Relaxed surfaces of ZrAuPd6 (P4/mmm)

Miller indices refer to the conventional cell with roughly a = 4.0 Å, c = 8.0 Å. A slab's termination, or an adsorbate's site, needn't be the most stable one. Unless it was free, the lattice is the bulk crystal's, which may come from another functional.

A (112) slab (5 Au, 30 Pd and 5 Zr atoms), relaxed in r2SCAN:
40
Lattice="5.6097 0 0 0 9.8041 0 0 0 24.2422" pbc="T T F"
Au 0 3.335 7.513
Pd 1.408 5.808 7.525
Pd 4.201 5.808 7.525
Pd 0 8.213 7.48
Pd 1.398 0.834 7.567
Pd 4.211 0.834 7.567
Pd 2.805 3.346 7.585
Zr 2.805 8.318 7.66
Au 2.805 1.7 9.834
Zr 0 6.596 9.759
Pd 2.805 6.597 9.787
Pd 1.402 9.019 9.814
Pd 4.208 9.019 9.814
Pd 0 1.715 9.866
Pd 1.396 4.181 9.854
Pd 4.213 4.181 9.854
Au 0 0.087 12.121
Pd 2.805 0.087 12.121
Pd 0 4.989 12.121
Zr 2.805 4.989 12.121
Pd 1.403 7.401 12.082
Pd 4.207 7.401 12.082
Pd 1.403 2.578 12.161
Pd 4.207 2.578 12.161
Pd 1.402 0.96 14.429
Pd 4.208 0.96 14.429
Pd 1.396 5.798 14.388
Pd 4.213 5.798 14.388
Pd 0 8.263 14.377
Au 2.805 8.279 14.409
Zr 0 3.383 14.483
Pd 2.805 3.382 14.455
Zr 2.805 1.66 16.582
Pd 1.408 4.171 16.717
Pd 4.201 4.171 16.717
Au 0 6.644 16.729
Pd 2.805 6.633 16.657
Pd 1.398 9.145 16.676
Pd 4.211 9.145 16.676
Pd 0 1.766 16.762

A (001) slab (2 Au, 12 Pd and 2 Zr atoms), relaxed in r2SCAN with the first 8 atoms held:
16
Lattice="3.9667 0 0 0 3.9667 0 0 0 29.0354" pbc="T T F"
Zr 0 0 11.52
Pd 1.983 1.983 11.52
Pd 1.983 0 13.495
Pd 0 1.983 13.495
Au 0 0 15.541
Pd 1.983 1.983 15.541
Pd 1.983 0 17.586
Pd 0 1.983 17.586
Au 0 0 7.492
Pd 1.983 1.983 7.568
Pd 1.983 0 9.553
Pd 0 1.983 9.553
Zr 0 0 19.555
Pd 1.983 1.983 19.585
Pd 1.983 0 21.507
Pd 0 1.983 21.507

A (100) slab (3 Au, 18 Pd and 3 Zr atoms), relaxed in r2SCAN with the first 8 atoms held:
24
Lattice="3.9667 0 0 0 8.0406 0 0 0 24.9167" pbc="T T F"
Pd 1.983 0 11.467
Pd 0 1.974 11.467
Pd 1.983 4.02 11.467
Pd 0 6.066 11.467
Zr 0 0 13.45
Pd 1.983 1.974 13.45
Au 0 4.02 13.45
Pd 1.983 6.066 13.45
Pd 1.983 0 7.496
Pd 0 1.997 7.571
Pd 1.983 4.02 7.594
Pd 0 6.044 7.571
Zr 0 0 9.411
Pd 1.983 1.974 9.505
Au 0 4.02 9.502
Pd 1.983 6.067 9.505
Pd 1.983 4.02 15.441
Pd 1.983 0 15.46
Pd 0 1.963 15.453
Pd 0 6.077 15.453
Zr 0 0 17.302
Pd 1.983 1.95 17.385
Au 0 4.02 17.449
Pd 1.983 6.09 17.385

A (312) slab (9 Au, 54 Pd and 9 Zr atoms), relaxed in r2SCAN:
72
Lattice="9.8041 0 0 3.3845 10.7766 0 0 0 24.6008" pbc="T T F"
Pd 7.38 0.765 7.607
Pd 4.237 6.106 7.64
Pd 8.954 6.129 7.609
Pd 5.002 8.809 7.575
Au 9.928 8.781 7.585
Pd 2.441 0.709 7.657
Zr 8.132 3.338 7.72
Pd 3.305 3.413 7.667
Au 4.918 1.411 8.59
Pd 9.805 1.463 8.61
Pd 5.807 4.119 8.64
Pd 10.587 4.12 8.621
Pd 11.492 6.822 8.729
Zr 6.555 6.88 8.704
Pd 7.469 9.475 8.69
Pd 12.366 9.563 8.733
Pd 2.402 2.187 9.939
Pd 7.348 2.198 9.923
Au 3.269 4.895 9.932
Pd 8.195 4.878 9.883
Pd 4.149 7.602 9.926
Pd 9.019 7.556 9.95
Zr 4.99 10.249 9.883
Pd 9.869 10.269 9.945
Pd 4.018 0.212 11.109
Pd 8.997 0.251 11.101
Pd 4.888 2.913 11.092
Zr 9.816 2.901 11.061
Pd 5.789 5.64 11.058
Pd 10.607 5.582 11.13
Pd 6.597 8.316 11.094
Au 11.496 8.315 11.122
Pd 1.605 0.956 12.3
Au 6.507 0.956 12.3
Pd 2.415 3.629 12.305
Pd 7.394 3.672 12.273
Pd 3.297 6.344 12.3
Zr 8.199 6.344 12.3
Pd 9.005 9.016 12.328
Pd 4.179 9.06 12.296
Pd 4.017 1.661 13.5
Pd 8.996 1.7 13.492
Au 4.903 4.374 13.479
Pd 9.801 4.372 13.507
Pd 10.609 7.049 13.542
Pd 5.792 7.107 13.471
Zr 6.583 9.788 13.54
Pd 11.51 9.776 13.509
Zr 1.604 2.44 14.718
Pd 6.53 2.42 14.656
Pd 2.445 5.086 14.675
Pd 7.379 5.133 14.651
Au 3.325 7.794 14.669
Pd 8.204 7.811 14.717
Pd 4.192 10.502 14.662
Pd 9.051 10.491 14.678
Pd 4.032 3.125 15.868
Pd 8.929 3.214 15.911
Zr 9.844 5.809 15.897
Pd 4.906 5.867 15.872
Pd 3.208 0.449 15.991
Au 8.095 0.501 16.011
Pd 5.811 8.569 15.98
Pd 10.592 8.569 15.96
Pd 0.769 1.203 16.943
Pd 3.289 9.275 16.934
Zr 8.266 9.351 16.881
Pd 5.634 1.147 16.994
Pd 1.592 3.88 17.025
Au 6.47 3.907 17.016
Pd 2.357 6.583 16.96
Pd 7.444 6.56 16.992

A (223) slab (9 Au, 54 Pd and 9 Zr atoms), relaxed in r2SCAN with the first 28 atoms held:
72
Lattice="5.6097 0 0 2.8049 18.1497 0 0 0 25.8893" pbc="T T F"
Pd 4.207 13.149 10.934
Pd 7.012 13.149 10.934
Pd 2.805 10.686 11.228
Au 5.61 10.686 11.228
Pd 1.402 8.224 11.522
Pd 4.207 8.224 11.522
Zr 2.805 5.824 11.849
Pd 5.61 5.824 11.849
Pd 1.402 3.424 12.176
Pd 4.207 3.424 12.176
Pd 2.805 0.961 12.47
Au 5.61 0.961 12.47
Pd 4.207 16.648 12.765
Pd 7.012 16.648 12.765
Pd 2.805 14.249 13.092
Zr 5.61 14.249 13.092
Pd 4.207 11.849 13.419
Pd 7.012 11.849 13.419
Au 2.805 9.386 13.713
Pd 5.61 9.386 13.713
Pd 1.402 6.923 14.007
Pd 4.207 6.923 14.007
Pd 2.805 4.523 14.334
Zr 5.61 4.523 14.334
Pd 1.402 2.124 14.662
Pd 4.207 2.124 14.662
Pd 2.805 17.811 14.956
Au 5.61 17.811 14.956
Pd 2.805 3.499 7.635
Au 5.61 3.494 7.583
Pd 1.4 1.053 7.874
Pd 4.21 1.053 7.874
Pd 2.805 16.815 8.086
Zr 5.61 16.94 8.249
Pd 4.213 14.451 8.436
Pd 7.006 14.451 8.436
Au 2.805 12.006 8.717
Pd 5.61 12.019 8.79
Pd 4.209 9.531 9.08
Pd 7.011 9.531 9.08
Pd 2.805 7.14 9.34
Zr 5.61 7.221 9.47
Pd 1.387 4.792 9.643
Pd 4.222 4.792 9.643
Au 2.805 2.266 10.024
Pd 5.61 2.278 10.048
Pd 4.205 17.93 10.302
Pd 7.014 17.93 10.302
Zr 2.805 15.53 10.56
Pd 5.61 15.537 10.588
Pd 4.199 15.349 15.235
Pd 7.021 15.349 15.235
Zr 2.805 12.944 15.613
Pd 5.61 12.957 15.584
Pd 4.209 10.526 15.856
Pd 7.01 10.526 15.856
Pd 2.805 8.008 16.198
Au 5.61 7.977 16.304
Pd 1.416 5.556 16.496
Pd 4.194 5.556 16.496
Zr 2.805 3.091 16.698
Pd 5.61 3.208 16.848
Pd 1.401 0.811 17.104
Pd 4.209 0.811 17.104
Pd 5.61 16.476 17.387
Au 2.805 16.494 17.462
Pd 4.213 14.051 17.727
Pd 7.007 14.051 17.727
Zr 5.61 11.565 17.897
Pd 2.805 11.701 18.087
Pd 4.204 9.342 18.275
Pd 7.015 9.342 18.275

A (113) slab (12 Au, 72 Pd and 12 Zr atoms), relaxed in r2SCAN:
96
Lattice="5.6097 0 0 0 23.2773 0 0 0 26.6266" pbc="T T F"
Au 0 2.906 7.597
Pd 2.805 2.944 7.675
Pd 1.403 5.306 8.039
Pd 4.207 5.306 8.039
Pd 1.39 16.97 8.049
Pd 4.22 16.97 8.049
Pd 2.805 19.284 8.411
Pd 0 7.64 8.465
Zr 0 19.316 8.628
Zr 2.805 7.678 8.656
Pd 1.399 9.968 9.021
Pd 4.211 9.968 9.021
Pd 1.401 21.596 8.961
Pd 4.208 21.596 8.961
Au 2.805 0.742 9.332
Pd 0 0.765 9.372
Au 0 12.386 9.429
Pd 2.805 12.389 9.519
Pd 1.397 14.79 9.903
Pd 4.213 14.79 9.903
Pd 1.392 3.184 10.007
Pd 4.217 3.184 10.007
Zr 0 5.583 10.377
Pd 2.805 5.565 10.418
Pd 0 17.163 10.389
Zr 2.805 17.216 10.358
Pd 1.401 7.935 10.912
Pd 4.208 7.935 10.912
Pd 1.403 19.579 10.866
Pd 4.207 19.579 10.866
Au 0 22.028 11.339
Pd 0 10.368 11.448
Au 2.805 10.356 11.415
Pd 2.805 22.031 11.383
Pd 1.402 1.153 11.855
Pd 4.208 1.153 11.855
Pd 1.396 12.79 11.903
Pd 4.213 12.79 11.903
Zr 0 15.143 12.321
Pd 2.805 15.167 12.31
Zr 2.805 3.533 12.381
Pd 0 3.551 12.38
Pd 1.405 5.905 12.824
Pd 4.205 5.905 12.824
Pd 1.401 17.534 12.774
Pd 4.209 17.534 12.774
Au 0 8.331 13.343
Pd 2.805 8.326 13.346
Pd 0 19.977 13.281
Au 2.805 19.972 13.284
Pd 1.4 22.398 13.802
Pd 4.21 22.398 13.802
Pd 1.404 10.77 13.853
Pd 4.206 10.77 13.853
Zr 0 1.494 14.246
Pd 2.805 1.475 14.247
Pd 0 13.136 14.316
Zr 2.805 13.16 14.305
Pd 1.409 15.513 14.723
Pd 4.201 15.513 14.723
Pd 1.403 3.873 14.772
Pd 4.207 3.873 14.772
Pd 0 6.273 15.244
Au 0 17.947 15.212
Pd 2.805 17.935 15.179
Au 2.805 6.276 15.288
Pd 1.404 20.369 15.714
Pd 4.206 20.369 15.714
Pd 1.402 8.724 15.761
Pd 4.207 8.724 15.761
Pd 2.805 11.14 16.238
Pd 0 22.739 16.209
Zr 2.805 22.72 16.25
Zr 0 11.087 16.268
Pd 1.412 1.842 16.619
Pd 4.197 1.842 16.619
Pd 1.408 13.513 16.723
Pd 4.201 13.513 16.723
Pd 0 15.914 17.107
Au 2.805 15.917 17.198
Au 0 4.284 17.295
Pd 2.805 4.261 17.255
Pd 1.406 18.336 17.606
Pd 4.203 18.336 17.606
Pd 1.404 6.708 17.666
Pd 4.206 6.708 17.666
Zr 2.805 8.988 17.999
Zr 0 20.626 17.971
Pd 0 9.019 18.216
Pd 2.805 20.663 18.162
Pd 1.415 11.334 18.577
Pd 4.194 11.334 18.577
Pd 1.402 22.997 18.588
Pd 4.208 22.997 18.588
Pd 0 2.083 18.952
Au 2.805 2.121 19.03

A (212) slab (7 Au, 42 Pd and 7 Zr atoms), relaxed in r2SCAN with the first 24 atoms held:
56
Lattice="8.8698 0 0 1.774 8.7886 0 0 0 25.5782" pbc="T T F"
Pd 2.661 0.342 10.746
Pd 0.887 2.506 10.76
Pd 7.983 4.671 10.775
Pd 6.209 6.901 10.76
Pd 5.322 0.7 11.557
Zr 3.548 2.865 11.572
Pd 1.774 5.029 11.586
Au 8.87 7.259 11.572
Pd 7.983 1.058 12.369
Pd 6.209 3.223 12.383
Pd 4.435 5.387 12.398
Pd 2.661 7.617 12.383
Pd 1.774 1.416 13.18
Zr 8.87 3.581 13.195
Pd 7.096 5.745 13.209
Au 5.322 7.975 13.195
Pd 4.435 1.774 13.992
Pd 2.661 3.939 14.006
Pd 9.757 6.103 14.021
Pd 7.983 8.333 14.006
Pd 7.096 2.132 14.803
Zr 5.322 4.297 14.818
Pd 3.548 6.461 14.832
Au 1.774 8.691 14.818
Pd 7.998 1.085 7.592
Pd 2.698 7.712 7.633
Pd 6.241 3.282 7.669
Pd 4.495 5.488 7.679
Au 7.146 5.814 8.305
Zr 1.728 1.329 8.442
Pd 8.914 3.59 8.351
Pd 5.318 8.049 8.365
Pd 4.416 1.775 9.06
Pd 2.663 3.927 9.084
Pd 9.746 6.151 9.128
Pd 7.957 8.384 9.126
Zr 7.093 2.133 9.93
Pd 5.3 4.306 10.01
Au 3.52 6.527 9.983
Pd 10.615 8.753 9.977
Pd 2.688 0.29 15.593
Pd 0.899 2.503 15.58
Pd 7.999 4.679 15.634
Pd 6.228 6.855 15.594
Zr 1.786 5.045 16.427
Pd 3.526 2.872 16.469
Pd 8.836 7.213 16.519
Au 5.325 0.669 16.565
Pd 7.968 1.003 17.199
Pd 6.233 3.276 17.243
Pd 2.624 7.496 17.21
Pd 4.438 5.361 17.275
Zr 7.051 5.842 17.825
Pd 8.908 3.598 17.948
Pd 5.313 7.858 17.946
Au 1.721 1.312 17.976

A (213) slab (7 Au, 42 Pd and 7 Zr atoms), relaxed in r2SCAN with the first 22 atoms held:
56
Lattice="8.8698 0 0 -1.774 9.6423 0 0 0 25.3156" pbc="T T F"
Au 3.548 0.564 10.809
Pd 2.661 5.385 10.809
Pd 4.435 3.249 11.159
Pd 3.548 8.011 11.198
Pd 6.209 1.053 11.548
Zr 5.322 5.875 11.548
Pd 7.096 3.739 11.898
Pd 6.209 8.5 11.938
Au 0 1.543 12.288
Pd -0.887 6.364 12.288
Pd 0.887 4.228 12.638
Pd 0 8.99 12.678
Pd 2.661 2.033 13.028
Zr 1.774 6.854 13.028
Pd 3.548 4.718 13.378
Pd 2.661 9.479 13.417
Au 5.322 2.522 13.767
Pd 4.435 7.343 13.767
Pd 6.209 5.207 14.117
Pd 7.096 0.327 14.157
Pd 7.983 3.012 14.507
Zr 7.096 7.833 14.507
Pd -0.812 5.624 7.676
Pd 0.939 3.444 7.916
Au 0.06 8.223 7.936
Pd 2.655 1.265 8.282
Pd 1.853 6.048 8.264
Pd 2.679 8.704 8.65
Zr 3.497 3.814 8.719
Pd 5.288 1.783 8.964
Pd 4.451 6.517 8.983
Pd 6.182 4.391 9.264
Au 5.299 9.228 9.281
Pd 7.94 2.265 9.677
Pd 7.054 7.085 9.729
Pd 0.828 0.083 10.051
Zr -0.001 4.872 10.057
Pd 1.754 2.74 10.451
Pd 0.876 7.511 10.489
Pd 0.907 0.84 14.848
Pd -0.002 5.688 14.819
Pd 0.902 8.327 15.237
Au 1.839 3.497 15.319
Pd 2.694 6.185 15.623
Pd 3.548 1.318 15.699
Pd 4.471 4.003 15.955
Zr 3.571 8.853 15.951
Pd 6.201 1.778 16.341
Pd 5.328 6.711 16.336
Au 7.051 4.5 16.751
Pd 6.211 9.324 16.753
Pd 0.039 2.287 17.034
Pd -0.901 7.231 17.056
Zr 1.724 0.23 17.219
Pd 0.798 5.067 17.311
Pd 1.732 7.77 17.706

A (113) slab (6 Au, 36 Pd and 6 Zr atoms), relaxed in r2SCAN with the first 20 atoms held:
48
Lattice="5.6097 0 0 2.8049 11.6386 0 0 0 26.1164" pbc="T T F"
Pd 2.805 8.332 10.865
Au 5.61 8.332 10.865
Pd 4.207 10.76 11.376
Pd 7.012 10.76 11.376
Pd 2.805 1.499 11.834
Zr 5.61 1.499 11.834
Pd 1.402 3.877 12.293
Pd 4.207 3.877 12.293
Au 2.805 6.304 12.803
Pd 5.61 6.304 12.803
Pd 4.207 8.732 13.313
Pd 7.012 8.732 13.313
Pd 2.805 11.11 13.772
Zr 5.61 11.11 13.772
Pd 1.402 1.849 14.231
Pd 4.207 1.849 14.231
Pd 2.805 4.277 14.741
Au 5.61 4.277 14.741
Pd 4.207 6.704 15.251
Pd 7.012 6.704 15.251
Pd 1.39 3.311 7.56
Pd 4.22 3.311 7.56
Pd 2.805 5.626 7.925
Zr 5.61 5.657 8.141
Pd 4.209 7.942 8.466
Pd 7.01 7.942 8.466
Au 2.805 10.37 8.899
Pd 5.61 10.369 8.982
Pd 1.397 1.131 9.413
Pd 4.213 1.131 9.413
Zr 2.805 3.546 9.874
Pd 5.61 3.501 9.901
Pd 4.208 5.905 10.378
Pd 7.012 5.905 10.378
Pd 5.61 9.083 15.72
Zr 2.805 9.066 15.756
Pd 4.2 11.477 16.127
Pd 7.02 11.477 16.127
Pd 5.61 2.26 16.711
Au 2.805 2.281 16.766
Pd 1.398 4.7 17.15
Pd 4.211 4.7 17.15
Zr 5.61 6.99 17.506
Pd 2.805 7.031 17.69
Pd 4.207 9.371 18.094
Pd 7.012 9.371 18.094
Pd 2.805 0.099 18.459
Au 5.61 0.142 18.528

A (111) slab (8 Au, 48 Pd and 8 Zr atoms), relaxed in r2SCAN:
64
Lattice="5.6097 0 0 0 17.0316 0 0 0 25.5934" pbc="T T F"
Au 0 3.736 7.573
Pd 2.805 3.742 7.637
Pd 1.399 1.386 8.253
Pd 4.21 1.386 8.253
Pd 1.401 9.846 8.267
Pd 4.208 9.846 8.267
Pd 2.805 7.553 8.787
Pd 0 16.098 8.798
Zr 0 7.673 8.942
Zr 2.805 16.242 8.951
Pd 1.386 5.291 9.436
Pd 4.224 5.291 9.436
Pd 1.418 13.823 9.469
Pd 4.191 13.823 9.469
Au 0 11.471 10.025
Pd 2.805 11.448 10.138
Pd 0 2.904 10.222
Au 2.805 2.888 10.21
Pd 1.4 0.47 10.843
Pd 4.209 0.47 10.843
Pd 1.4 9.013 10.824
Pd 4.21 9.013 10.824
Zr 2.805 6.668 11.404
Zr 0 15.164 11.425
Pd 0 6.656 11.451
Pd 2.805 15.168 11.471
Pd 1.394 12.858 12.134
Pd 4.216 12.858 12.134
Pd 1.403 4.371 12.168
Pd 4.207 4.371 12.168
Au 0 1.948 12.811
Pd 2.805 1.941 12.827
Pd 0 10.471 12.767
Au 2.805 10.464 12.783
Pd 1.402 8.042 13.426
Pd 4.208 8.042 13.426
Pd 1.411 16.586 13.46
Pd 4.199 16.586 13.46
Pd 2.805 5.757 14.143
Pd 0 14.276 14.123
Zr 0 5.744 14.189
Zr 2.805 14.28 14.169
Pd 1.405 3.399 14.769
Pd 4.204 3.399 14.769
Pd 1.405 11.942 14.751
Pd 4.205 11.942 14.751
Au 0 9.524 15.383
Pd 2.805 9.508 15.372
Pd 0 0.964 15.455
Au 2.805 0.941 15.568
Pd 1.386 15.621 16.124
Pd 4.223 15.621 16.124
Pd 1.419 7.122 16.157
Pd 4.191 7.122 16.157
Zr 0 13.202 16.643
Zr 2.805 4.739 16.652
Pd 0 4.859 16.807
Pd 2.805 13.346 16.796
Pd 1.404 2.567 17.327
Pd 4.206 2.567 17.327
Pd 1.405 11.027 17.341
Pd 4.204 11.027 17.341
Pd 0 8.67 17.957
Au 2.805 8.676 18.021

A (214) slab (8 Au, 48 Pd and 8 Zr atoms), relaxed in r2SCAN with the first 24 atoms held:
64
Lattice="8.8698 0 0 3.5479 10.7239 0 0 0 25.0229" pbc="T T F"
Pd 5.322 2.628 10.825
Pd 6.209 5.282 10.849
Pd 7.983 10.644 10.849
Pd 7.096 7.936 10.872
Au 7.096 0.507 11.514
Pd 7.983 3.215 11.49
Zr 8.87 5.869 11.514
Pd 9.757 8.523 11.537
Pd 0.887 1.094 12.179
Pd 1.774 3.802 12.155
Pd 2.661 6.456 12.179
Pd 3.548 9.11 12.203
Au 3.548 1.681 12.844
Pd 4.435 4.389 12.82
Zr 5.322 7.043 12.844
Pd 6.209 9.697 12.868
Pd 6.209 2.268 13.509
Pd 7.096 4.975 13.485
Pd 7.983 7.63 13.509
Pd 8.87 10.284 13.533
Pd 7.983 0.147 14.198
Au 8.87 2.855 14.174
Pd 9.757 5.562 14.15
Zr 10.644 8.217 14.174
Pd 2.663 4.957 7.61
Au 3.585 7.68 7.605
Pd 4.461 10.425 7.593
Zr 1.862 2.156 7.766
Pd 4.432 2.933 8.145
Pd 3.555 0.282 8.227
Pd 5.349 5.569 8.219
Pd 6.218 8.264 8.262
Pd 6.194 0.898 8.845
Au 8.856 8.87 8.806
Pd 7.977 6.151 8.873
Zr 7.043 3.486 8.973
Pd 8.822 1.464 9.447
Pd 9.703 4.086 9.41
Pd 10.602 6.769 9.523
Pd 11.47 9.471 9.496
Zr 3.549 4.698 10.144
Pd 2.635 2.046 10.206
Pd 4.419 7.348 10.234
Au 5.295 10.059 10.197
Pd 1.791 0.745 14.827
Pd 2.684 3.473 14.77
Pd 3.557 6.141 14.775
Pd 4.442 8.796 14.841
Pd 4.489 1.323 15.529
Pd 6.248 6.734 15.511
Zr 7.109 9.429 15.514
Au 5.392 4.018 15.564
Pd 8.01 4.641 16.132
Pd 8.865 7.345 16.143
Pd 7.125 1.879 16.176
Pd 9.751 9.981 16.204
Zr 3.601 10.671 16.681
Pd 0.863 2.524 16.787
Pd 2.635 7.953 16.776
Au 10.592 5.253 16.852
Pd 3.46 3.164 17.309
Pd 4.356 5.883 17.318
Pd 2.636 0.481 17.411
Pd 5.278 8.558 17.397

A (223) slab (9 Au, 54 Pd and 9 Zr atoms), relaxed in r2SCAN with the first 28 atoms held:
72
Lattice="5.6097 0 0 2.8049 18.1497 0 0 0 25.8563" pbc="T T F"
Pd 2.805 14.249 10.901
Zr 5.61 14.249 10.901
Pd 4.207 11.849 11.228
Pd 7.012 11.849 11.228
Au 2.805 9.386 11.522
Pd 5.61 9.386 11.522
Pd 1.402 6.923 11.816
Pd 4.207 6.923 11.816
Pd 2.805 4.523 12.143
Zr 5.61 4.523 12.143
Pd 1.402 2.124 12.47
Pd 4.207 2.124 12.47
Pd 2.805 17.811 12.765
Au 5.61 17.811 12.765
Pd 4.207 15.348 13.059
Pd 7.012 15.348 13.059
Zr 2.805 12.948 13.386
Pd 5.61 12.948 13.386
Pd 4.207 10.548 13.713
Pd 7.012 10.548 13.713
Pd 2.805 8.086 14.007
Au 5.61 8.086 14.007
Pd 1.402 5.623 14.301
Pd 4.207 5.623 14.301
Zr 2.805 3.223 14.628
Pd 5.61 3.223 14.628
Pd 1.402 0.823 14.956
Pd 4.207 0.823 14.956
Pd 1.414 4.646 7.641
Pd 4.196 4.646 7.641
Au 2.805 2.24 7.788
Pd 5.61 2.219 7.863
Pd 4.207 17.939 8.147
Pd 7.013 17.939 8.147
Pd 5.61 15.544 8.395
Zr 2.805 15.645 8.548
Pd 4.203 13.178 8.748
Pd 7.016 13.178 8.748
Au 5.61 10.721 9.01
Pd 2.805 10.733 9.086
Pd 1.409 8.248 9.371
Pd 4.201 8.248 9.371
Zr 2.805 5.88 9.603
Pd 5.61 5.88 9.627
Pd 1.402 3.419 10.024
Pd 4.207 3.419 10.024
Au 5.61 0.945 10.298
Pd 2.805 0.968 10.318
Pd 4.209 16.643 10.589
Pd 7.011 16.643 10.589
Au 2.805 16.507 15.249
Pd 5.61 16.485 15.22
Pd 4.212 14.022 15.53
Pd 7.008 14.022 15.53
Pd 2.805 11.613 15.863
Zr 5.61 11.619 15.877
Pd 1.422 9.147 16.256
Pd 4.188 9.147 16.256
Pd 5.61 6.727 16.465
Au 2.805 6.703 16.567
Pd 1.393 4.279 16.78
Pd 4.217 4.279 16.78
Zr 5.61 1.792 16.989
Pd 2.805 1.919 17.144
Pd 4.209 17.657 17.389
Pd 7.01 17.657 17.389
Pd 2.805 15.152 17.667
Au 5.61 15.18 17.739
Pd 4.2 12.709 18.029
Pd 7.019 12.709 18.029
Zr 2.805 10.39 18.126
Pd 5.61 10.355 18.299
